Relaxed surfaces of LuAu3O6 (P-3m1)

Miller indices refer to the conventional cell with roughly a = 6.4 Å, c = 4.2 Å. A slab's termination, or an adsorbate's site, needn't be the most stable one. Unless it was free, the lattice is the bulk crystal's, which may come from another functional.

A (0001) slab (9 Au, 3 Lu and 18 O atoms), relaxed in r2SCAN:
30
Lattice="6.5274 0 0 -3.2637 5.6529 0 0 0 24.7806" pbc="T T F"
O 1.794 1.036 7.646
O 4.734 1.036 7.646
O 3.264 3.582 7.646
Lu 0 0 8.456
Au 3.264 0.005 8.538
Au 1.636 2.824 8.538
Au 4.891 2.824 8.538
O 0 2.056 9.41
O -1.483 4.625 9.41
O 1.483 4.625 9.41
O 1.79 1.033 11.504
O 4.737 1.033 11.504
O 3.264 3.586 11.504
Lu 0 0 12.39
Au 3.264 0 12.39
Au -1.632 2.826 12.39
Au 1.632 2.826 12.39
O 0 2.067 13.277
O -1.474 4.619 13.277
O 1.474 4.619 13.277
O 1.78 1.028 15.371
O 4.747 1.028 15.371
O 3.264 3.597 15.371
Au -1.627 2.829 16.243
Au 1.627 2.829 16.243
Au 0 5.648 16.243
Lu 0 0 16.325
O 0 2.071 17.134
O -1.47 4.617 17.134
O 1.47 4.617 17.134

A (0001) slab with OH added as an adsorbate (9 Au, 1 H, 3 Lu and 19 O atoms, net moment 1 μB), relaxed in r2SCAN with the first 17 atoms held:
32
Lattice="6.5274 0 0 -3.2637 5.6529 0 0 0 24.7806" pbc="T T F"
O 1.794 1.036 6.396
O 4.734 1.036 6.396
O 3.264 3.582 6.396
Lu 0 0 7.206
Au 3.264 0.005 7.288
Au 1.636 2.824 7.288
Au 4.891 2.824 7.288
O 0 2.056 8.16
O -1.483 4.625 8.16
O 1.483 4.625 8.16
O 1.79 1.033 10.254
O 4.737 1.033 10.254
O 3.264 3.586 10.254
Lu 0 0 11.14
Au 3.264 0 11.14
Au -1.632 2.826 11.14
Au 1.632 2.826 11.14
O 0 2.075 12.016
O -1.467 4.615 12.016
O 1.467 4.615 12.016
O 1.754 1.009 14.064
O 4.777 1.009 14.064
O 3.265 3.609 14.063
Au -1.623 2.823 14.864
Au 1.626 2.823 14.863
Au 0.001 5.639 14.86
Lu 0.001 0.005 15.361
O -1.405 4.577 15.727
O 1.407 4.576 15.729
O 0.002 2.157 15.759
O 3.269 5.566 17.491
H 0.026 0.681 18.073

A (0001) slab with OH added as an adsorbate (9 Au, 1 H, 3 Lu and 19 O atoms, net moment 1 μB), relaxed in r2SCAN with the first 17 atoms held:
32
Lattice="6.5274 0 0 -3.2637 5.6529 0 0 0 24.7806" pbc="T T F"
O 1.794 1.036 6.396
O 4.734 1.036 6.396
O 3.264 3.582 6.396
Lu 0 0 7.206
Au 3.264 0.005 7.288
Au 1.636 2.824 7.288
Au 4.891 2.824 7.288
O 0 2.056 8.16
O -1.483 4.625 8.16
O 1.483 4.625 8.16
O 1.79 1.033 10.254
O 4.737 1.033 10.254
O 3.264 3.586 10.254
Lu 0 0 11.14
Au 3.264 0 11.14
Au -1.632 2.826 11.14
Au 1.632 2.826 11.14
O 0.001 2.066 12.025
O -1.471 4.619 12.026
O 1.471 4.618 12.027
O 1.792 1.008 14.101
O 4.764 1.007 14.102
O 3.277 3.595 14.099
Au -1.612 2.816 14.962
Au 1.64 2.816 14.963
Au 0.014 5.633 14.981
Lu -3.249 5.644 15.092
O 0.014 2.066 15.856
O -1.456 4.587 15.868
O 1.484 4.587 15.868
O 3.275 1.171 16.921
H 3.273 0.414 17.53

A (0001) slab (9 Au, 3 Lu and 18 O atoms), relaxed in HSE06+D4 with the first 17 atoms held:
30
Lattice="6.5274 0 0 -3.2637 5.6529 0 0 0 24.7806" pbc="T T F"
O 1.794 1.036 6.396
O 4.734 1.036 6.396
O 3.264 3.582 6.396
Lu 0 0 7.206
Au 3.264 0.005 7.288
Au 1.636 2.824 7.288
Au 4.891 2.824 7.288
O 0 2.056 8.16
O -1.483 4.625 8.16
O 1.483 4.625 8.16
O 1.79 1.033 10.254
O 4.737 1.033 10.254
O 3.264 3.586 10.254
Lu 0 0 11.14
Au 3.264 0 11.14
Au -1.632 2.826 11.14
Au 1.632 2.826 11.14
O 0 2.079 11.997
O -1.463 4.613 11.997
O 1.463 4.613 11.997
O 1.793 1.035 14.089
O 4.734 1.035 14.089
O 3.264 3.582 14.089
Au -1.627 2.829 14.926
Au 1.627 2.829 14.926
Au 0 5.647 14.926
Lu 0 0 15.008
O 0 2.082 15.784
O -1.46 4.612 15.784
O 1.46 4.612 15.784

A (0001) slab with OH added as an adsorbate (9 Au, 1 H, 3 Lu and 19 O atoms, net moment 1 μB), relaxed in HSE06+D4 with the first 17 atoms held:
32
Lattice="6.5274 0 0 -3.2637 5.6529 0 0 0 24.7806" pbc="T T F"
O 1.794 1.036 6.396
O 4.734 1.036 6.396
O 3.264 3.582 6.396
Lu 0 0 7.206
Au 3.264 0.005 7.288
Au 1.636 2.824 7.288
Au 4.891 2.824 7.288
O 0 2.056 8.16
O -1.483 4.625 8.16
O 1.483 4.625 8.16
O 1.79 1.033 10.254
O 4.737 1.033 10.254
O 3.264 3.586 10.254
Lu 0 0 11.14
Au 3.264 0 11.14
Au -1.632 2.826 11.14
Au 1.632 2.826 11.14
O 0 2.078 11.996
O -1.462 4.613 11.997
O 1.462 4.613 11.997
O 1.794 1.018 14.071
O 4.742 1.017 14.07
O 3.267 3.583 14.071
Au -1.622 2.818 14.898
Au 1.63 2.818 14.9
Au 0.005 5.637 14.911
Lu -3.259 5.647 15.023
O 0.004 2.079 15.758
O -1.452 4.589 15.766
O 1.46 4.589 15.767
O 3.266 1.122 16.989
H 3.266 0.306 17.512
